Relaxed structures from a DFT study of the gas-phase ligand exchange TaF5 + SiH3N(CH3)2 → Ta(N(CH3)2)F4 + SiH3F

They can include metastable forms and fragments. Learned potentials proposed many of the starting structures.

The reactants' complex (2 C, 5 F, 9 H, 1 N, 1 Si and 1 Ta atoms, singlet), relaxed in ωB97X-D3(BJ):
19
pbc="F F F"
Ta 1.899 0.227 0.467
F 3.698 0.436 0.9
F 1.837 1.625 -0.804
F 2.113 -0.986 -0.978
F 1.206 1.383 1.793
F 1.598 -1.264 1.589
C -1.103 -0.531 1.152
H -2.184 -0.559 0.938
H -0.749 -1.542 1.386
H -0.925 0.115 2.023
N -0.367 0.009 -0.026
C -0.95 1.334 -0.38
H -0.767 2.045 0.438
H -0.479 1.72 -1.292
H -2.036 1.236 -0.538
Si -0.612 -1.112 -1.415
H -2.087 -1.148 -1.612
H -0.127 -2.451 -1.035
H 0.035 -0.536 -2.607
